Relaxed structures from a DFT study of an O vacancy holding one H in amorphous InGaZnO4 (cooled at 3 K/ps)

They can include metastable forms and reference structures, such as a clean host or a free molecule. Learned potentials proposed many of the starting structures, and made any amorphous part.

A periodic cell (Ga24HIn24O95Zn24, charge +1), relaxed in HSE06:
168
Lattice="12.7568 0 0 0 12.7568 0 0 0 12.7568" pbc="T T T"
Zn 2.427 10.657 0.104
O 9.62 1.097 0.2
O 12.407 8.276 0.151
O 4.997 10.306 0.163
O 4.853 3.917 0.362
O 2.537 8.667 0.404
O 9.846 10.49 0.41
O 5.2 7.352 0.521
Ga 8.611 8.98 0.488
O 5.152 0.664 0.583
O 1.667 5.425 0.636
O 9.593 7.433 0.654
Zn 12.555 4.737 0.944
Ga 4.279 8.792 1.03
Zn 5.24 5.605 1.221
In 11.871 10.138 1.176
Zn 5.707 2.45 1.331
O 11.784 2.99 1.327
Ga 8.38 4.324 1.322
In 6.162 11.65 1.262
O 2.531 2.347 1.484
In 1.165 7.42 1.48
Zn 12.491 1.017 1.631
O 7.116 5.542 1.76
O 2.445 11.769 1.752
O 7.577 2.725 1.907
O 7.683 9.705 1.912
Zn 8.9 1.247 1.972
Zn 2.549 4.288 2.027
O 12.204 6.188 2.209
O 11.438 12.067 2.197
O 7.829 12.421 2.332
In 3.555 0.755 2.52
O 9.717 4.769 2.506
O 0.545 9.277 2.585
In 9.336 10.988 2.634
In 10.254 6.874 2.666
O 10.62 9.255 2.763
O 4.147 5.265 2.879
O 3.852 9.034 2.866
O 5.05 12.056 3.031
O 4.94 2.312 3.142
In 11.09 3.288 3.295
O 2.05 6.863 3.283
In 1.963 10.577 3.357
O 12.57 1.416 3.542
O 1.31 3.908 3.547
Ga 7.089 6.076 3.522
Ga 3.887 7.18 3.639
O 9.563 1.956 3.74
O 8.505 7.245 3.743
O 5.794 7.369 3.686
Zn 7.231 8.794 3.688
Zn 7.674 2.788 3.924
Ga 4.77 3.902 3.985
Ga 12.006 9.274 4.03
Zn 6.722 12.418 4.046
Zn 4.778 10.347 4.062
Ga 11.701 12.492 4.11
In 0.5 5.748 4.247
Ga 1.278 2.302 4.443
O 6.591 4.417 4.37
O 2.581 0.95 4.463
O 11.95 7.409 4.531
O 0.098 11.017 4.486
O 9.886 11.792 4.482
O 6.638 10.473 4.554
O 11.609 4.507 4.837
O 7.334 1.196 5.024
O 3.113 10.688 5.089
O 3.644 3.951 5.441
O 3.658 7.176 5.483
In 9.348 0.844 5.708
O 11.097 9.482 5.694
O 11.411 0.601 5.806
Zn 10.202 4.8 6.033
O 0.851 2.55 6.243
Ga 3.105 5.577 6.195
Ga 11.212 7.723 6.187
O 8.717 3.546 6.305
Zn 9.603 10.628 6.296
In 3.031 12.528 6.265
Zn 6.925 4.477 6.394
O 1.278 5.701 6.422
O 9.735 6.649 6.391
O 6.934 6.371 6.509
O 8.194 9.279 6.498
Zn 6.281 1.154 6.62
O 1.056 8.925 6.624
O 5.181 12.296 6.621
Zn 5.272 7.22 6.804
O 5.127 9.097 6.824
In 3.089 9.213 6.789
In 6.545 10.555 6.75
In 12.676 10.61 6.773
O 8.237 12.056 6.834
O 1.046 12.347 6.949
Ga 12.728 1.093 6.974
Ga 8.201 7.555 7.002
Zn 3.851 2.858 7.07
O 5.854 3.036 7.17
Zn 0.757 4.071 7.507
O 4.351 5.629 7.563
O 10.921 11.141 7.768
O 11.714 7.522 7.916
O 3.394 1.152 7.954
O 9.833 1.464 7.975
Ga 9.287 3.222 8.05
O 3.219 11.041 8.121
O 10.638 4.463 8.175
In 0.918 7.165 8.19
O 2.579 3.692 8.393
O 2.852 7.815 8.357
O 6.599 1.001 8.623
Zn 10.199 6.493 8.561
O 12.621 1.674 8.714
O 8.56 7.546 8.809
In 4.818 12.442 8.9
In 8.232 12.394 8.865
Ga 6.394 2.784 9.005
Ga 3.794 4.929 9.12
O 6.5 11.017 9.055
O 0.326 5.109 9.164
O 8.009 3.62 9.306
O 0.26 10.299 9.285
Ga 1.951 11.096 9.408
In 2.014 1.952 9.538
Ga 11.118 10.626 9.498
Ga 10.93 1.31 9.554
O 5.022 3.731 9.772
Ga 11.515 4.537 10.013
Zn 8.926 8.907 10.043
O 9.266 10.856 9.992
O 1.603 12.701 10.207
O 9.064 0.812 10.375
O 10.112 5.856 10.415
In 3.249 8.007 10.381
O 1.159 7.383 10.456
O 5.22 8.418 10.472
O 10.969 2.86 10.592
O 3.395 5.843 10.628
O 10.993 8.947 10.576
O 11.413 12.407 10.566
Zn 8.44 4.973 10.754
O 2.487 10.024 10.861
In 6.088 10.182 10.98
In 0.399 9.158 11.118
O 1.326 3.25 11.172
In 1.429 5.338 11.218
O 3.35 1.733 11.288
O 6.376 2.21 11.307
O 6.715 5.438 11.369
Ga 0.288 12.502 11.449
Ga 4.915 0.849 11.474
Ga 5.603 3.985 11.499
Zn 8.289 2.114 11.612
Zn 6.247 7.251 11.631
O 7.693 8.818 11.646
H 6.992 12.572 11.671
O 12.108 5.288 11.831
In 9.551 12.067 11.817
In 10.977 7.092 11.89
O 7.314 11.747 12.055
O 8.951 3.834 12.389
O 0.355 10.908 12.393
Ga 2.04 2.195 12.507
Zn 10.717 2.772 12.506
O 0.568 1.01 12.691

A periodic cell (Ga24HIn24O95Zn24, charge +1), relaxed in r2SCAN:
168
Lattice="12.7568 0 0 0 12.7568 0 0 0 12.7568" pbc="T T T"
O 12.404 8.309 0.128
O 9.616 1.178 0.208
Zn 2.508 10.72 0.23
O 4.783 10.398 0.309
O 4.87 3.961 0.364
Ga 8.552 9.038 0.418
O 9.785 10.555 0.401
O 5.165 7.383 0.48
O 2.482 8.694 0.459
O 1.705 5.412 0.634
O 9.522 7.468 0.614
O 5.202 0.766 0.871
Zn 12.612 4.698 0.94
Ga 4.225 8.78 1.08
In 11.876 10.183 1.124
Zn 5.237 5.659 1.224
O 11.838 2.961 1.319
Ga 8.408 4.391 1.301
In 6.211 11.625 1.308
Zn 5.737 2.585 1.449
O 2.649 2.332 1.508
In 1.147 7.414 1.484
Zn 12.644 1.031 1.605
O 7.112 5.581 1.76
O 2.404 11.834 1.841
O 7.622 2.797 1.92
O 7.628 9.737 1.894
Zn 8.92 1.291 1.978
Zn 2.588 4.266 2.007
O 12.205 6.179 2.148
O 11.517 12.081 2.161
O 7.865 12.463 2.358
O 9.75 4.798 2.493
In 3.647 0.748 2.579
In 10.259 6.9 2.647
O 0.53 9.278 2.578
In 9.329 10.983 2.619
O 10.614 9.244 2.706
O 4.166 5.27 2.894
O 3.822 9.012 2.926
O 5.069 12.002 3.113
O 5.011 2.333 3.256
In 11.108 3.298 3.284
O 2.041 6.855 3.299
In 1.976 10.535 3.379
O 12.614 1.402 3.534
O 1.345 3.883 3.528
Ga 7.101 6.091 3.538
O 9.578 1.967 3.746
Ga 3.883 7.153 3.669
O 8.513 7.268 3.734
O 5.799 7.381 3.736
Zn 7.285 8.805 3.746
Zn 7.668 2.798 3.936
Ga 4.794 3.936 4.046
Ga 11.988 9.238 3.987
Zn 4.819 10.285 4.099
Zn 6.741 12.428 4.071
Ga 11.731 12.482 4.07
In 0.521 5.716 4.256
O 6.622 4.444 4.412
O 2.607 0.94 4.513
Ga 1.297 2.294 4.457
O 11.924 7.364 4.477
O 0.09 10.987 4.527
O 9.923 11.787 4.454
O 6.687 10.478 4.556
O 11.653 4.467 4.864
O 7.322 1.212 5.033
O 3.13 10.664 5.108
O 3.627 3.922 5.466
O 3.649 7.135 5.509
O 11.013 9.404 5.62
In 9.368 0.872 5.681
O 11.446 0.544 5.806
Ga 11.131 7.625 6.126
Zn 10.327 4.731 6.184
Ga 3.1 5.542 6.249
Zn 9.555 10.596 6.227
In 3.101 12.498 6.218
O 0.874 2.506 6.264
O 8.779 3.429 6.319
O 9.707 6.543 6.341
Zn 7.01 4.405 6.433
O 1.263 5.653 6.442
O 8.218 9.155 6.364
O 6.952 6.286 6.617
O 1.045 8.886 6.597
Zn 6.322 1.079 6.667
In 6.613 10.479 6.742
In 12.535 10.485 6.703
O 5.218 12.223 6.674
Zn 5.308 7.186 6.774
O 5.132 9.062 6.779
In 3.084 9.167 6.776
O 8.257 12.061 6.766
Ga 12.677 1.113 7.007
Ga 8.258 7.46 7.029
Zn 3.903 2.801 7.053
O 0.994 12.275 7.083
O 5.902 2.965 7.201
Zn 0.726 4.014 7.539
O 4.406 5.577 7.561
O 11.731 7.567 7.845
O 10.835 11.01 7.792
O 3.426 1.074 7.945
O 9.868 1.336 7.996
Ga 9.346 3.119 8.071
O 10.846 4.175 8.095
O 3.114 10.976 8.094
In 0.923 7.126 8.17
O 2.886 7.719 8.305
O 2.618 3.651 8.355
O 6.57 0.915 8.729
O 12.671 1.628 8.755
O 8.482 7.769 8.848
Ga 1.521 11.576 8.767
In 8.34 12.44 8.817
O 6.82 10.789 8.93
In 4.812 12.258 8.903
Ga 6.436 2.729 9.047
Ga 3.835 4.873 9.109
Zn 10.346 7.549 9.125
O 0.395 5.11 9.188
O 8.059 3.607 9.301
O 0.248 10.354 9.285
Ga 10.98 1.298 9.631
In 2.202 1.927 9.566
Ga 11.07 10.618 9.577
Zn 8.044 9.375 9.725
O 5.039 3.666 9.799
Ga 11.475 4.594 9.872
O 9.266 10.912 10.091
O 1.667 12.698 10.176
O 10.156 5.949 10.297
In 3.336 7.898 10.32
H 2.979 10.587 10.312
O 9.108 0.893 10.377
O 5.244 8.528 10.421
O 1.241 7.386 10.457
O 11.133 8.857 10.479
O 11.036 2.905 10.596
O 3.464 5.776 10.638
O 11.45 12.406 10.588
Zn 8.463 5.084 10.674
O 2.679 9.967 10.992
In 5.706 10.468 11.034
In 0.5 9.182 11.094
O 1.747 3.184 11.202
In 1.462 5.284 11.22
O 3.678 1.336 11.323
O 6.728 5.545 11.299
O 6.495 2.315 11.372
Ga 0.334 12.503 11.44
Ga 5.637 4.072 11.501
Zn 8.395 2.224 11.607
Zn 6.285 7.388 11.616
O 7.503 9.036 11.667
Ga 5.412 0.823 11.789
O 12.129 5.247 11.817
In 9.224 12.143 11.873
In 10.998 7.05 11.963
O 6.878 12.114 11.988
O 9.014 3.975 12.355
O 0.458 10.904 12.378
Ga 2.376 2.023 12.503
Zn 10.767 2.852 12.496
O 0.766 0.989 12.676

A periodic cell (Ga24HIn24O95Zn24, charge +1), relaxed in HSE06:
168
Lattice="12.7568 0 0 0 12.7568 0 0 0 12.7568" pbc="T T T"
O 12.415 8.316 0.123
O 9.599 1.17 0.198
O 4.797 10.396 0.325
Zn 2.49 10.715 0.251
O 4.9 3.962 0.357
Ga 8.562 9.051 0.405
O 9.793 10.566 0.388
O 5.156 7.386 0.491
O 2.48 8.702 0.489
O 1.689 5.415 0.637
O 9.542 7.486 0.588
O 5.21 0.773 0.884
Zn 12.59 4.719 0.943
Ga 4.225 8.784 1.09
In 11.884 10.178 1.12
Zn 5.238 5.66 1.227
O 11.827 2.968 1.326
Ga 8.403 4.375 1.3
In 6.209 11.637 1.306
O 2.666 2.324 1.508
Zn 5.733 2.59 1.472
In 1.147 7.417 1.491
Zn 12.641 1.037 1.602
O 7.117 5.57 1.753
O 7.623 2.799 1.949
O 7.657 9.737 1.893
O 2.419 11.831 1.868
Zn 8.9 1.287 1.976
Zn 2.575 4.265 2.014
O 12.193 6.204 2.151
O 11.52 12.069 2.152
O 7.872 12.444 2.352
O 9.759 4.797 2.463
In 3.652 0.751 2.598
In 10.243 6.899 2.609
O 0.534 9.284 2.577
In 9.344 10.979 2.6
O 10.624 9.242 2.691
O 4.166 5.268 2.895
O 3.824 9.005 2.934
O 5.079 12.013 3.108
O 4.997 2.34 3.269
In 11.094 3.301 3.281
O 2.04 6.838 3.293
In 1.967 10.535 3.386
O 12.617 1.392 3.533
O 1.343 3.88 3.542
Ga 7.099 6.088 3.522
O 9.589 1.96 3.75
Ga 3.882 7.152 3.671
O 8.517 7.255 3.706
O 5.801 7.372 3.72
Zn 7.277 8.798 3.725
Zn 7.693 2.806 3.973
Ga 11.988 9.227 3.976
Ga 4.797 3.945 4.051
Zn 4.803 10.304 4.096
Zn 6.758 12.412 4.069
Ga 11.731 12.476 4.057
In 0.518 5.713 4.255
O 6.622 4.454 4.414
O 9.927 11.777 4.432
O 2.613 0.947 4.528
Ga 1.289 2.287 4.459
O 11.966 7.374 4.496
O 0.087 10.983 4.515
O 6.671 10.467 4.558
O 11.639 4.479 4.84
O 7.342 1.197 5.045
O 3.114 10.674 5.108
O 3.642 3.936 5.475
O 3.654 7.131 5.507
O 11.023 9.403 5.611
In 9.375 0.826 5.671
O 11.444 0.524 5.798
Ga 11.152 7.632 6.126
Zn 10.323 4.75 6.181
Ga 3.102 5.549 6.249
Zn 9.557 10.571 6.239
In 3.1 12.498 6.224
O 0.853 2.502 6.258
O 8.763 3.476 6.313
O 9.715 6.569 6.328
O 8.205 9.152 6.348
Zn 6.996 4.428 6.443
O 1.271 5.649 6.45
O 1.048 8.916 6.627
Zn 6.326 1.072 6.672
O 6.942 6.305 6.666
In 6.609 10.467 6.734
In 12.539 10.501 6.675
O 5.215 12.216 6.673
Zn 5.291 7.195 6.807
O 5.114 9.074 6.798
In 3.076 9.185 6.789
O 8.27 12.046 6.768
Ga 12.665 1.109 7.001
Ga 8.266 7.467 7.029
Zn 3.907 2.804 7.056
O 0.99 12.278 7.077
O 5.902 2.96 7.206
Zn 0.748 4.005 7.549
O 4.382 5.582 7.58
O 11.748 7.536 7.839
O 10.858 10.983 7.787
O 3.435 1.065 7.946
O 9.841 1.344 7.977
Ga 9.33 3.123 8.049
O 10.825 4.179 8.094
O 3.098 10.987 8.089
In 0.929 7.117 8.176
O 2.873 7.73 8.302
O 2.625 3.629 8.372
O 6.561 0.906 8.732
O 12.638 1.613 8.741
O 8.512 7.801 8.833
Ga 1.511 11.591 8.762
In 8.324 12.431 8.812
O 6.832 10.786 8.904
In 4.818 12.226 8.889
Ga 6.431 2.72 9.046
Ga 3.831 4.86 9.12
Zn 10.364 7.547 9.124
O 0.393 5.101 9.199
O 8.053 3.594 9.297
O 0.251 10.385 9.324
Ga 10.966 1.304 9.616
In 2.264 1.915 9.591
Ga 11.079 10.622 9.576
Zn 8.035 9.383 9.734
O 5.044 3.666 9.807
Ga 11.466 4.589 9.86
O 9.276 10.92 10.083
O 1.654 12.718 10.166
O 10.165 5.95 10.304
In 3.327 7.893 10.304
H 2.964 10.575 10.325
O 9.106 0.879 10.358
O 5.22 8.536 10.444
O 1.238 7.391 10.455
O 11.147 8.858 10.476
O 11.026 2.905 10.592
O 3.433 5.781 10.624
O 11.443 12.418 10.597
Zn 8.467 5.078 10.669
O 2.672 9.951 10.999
In 5.668 10.477 11.039
In 0.506 9.186 11.093
O 1.786 3.179 11.205
In 1.453 5.276 11.225
O 3.689 1.305 11.335
O 6.73 5.553 11.285
O 6.495 2.311 11.364
Ga 0.331 12.505 11.434
Ga 5.664 4.072 11.5
Zn 8.395 2.214 11.583
Zn 6.273 7.397 11.628
O 7.498 9.045 11.67
Ga 5.428 0.827 11.81
O 12.131 5.259 11.819
In 11.017 7.063 11.949
In 9.246 12.146 11.855
O 6.856 12.121 11.987
O 8.997 3.959 12.355
O 0.455 10.909 12.377
Ga 2.385 2.009 12.509
Zn 10.754 2.848 12.497
O 0.774 0.982 12.675
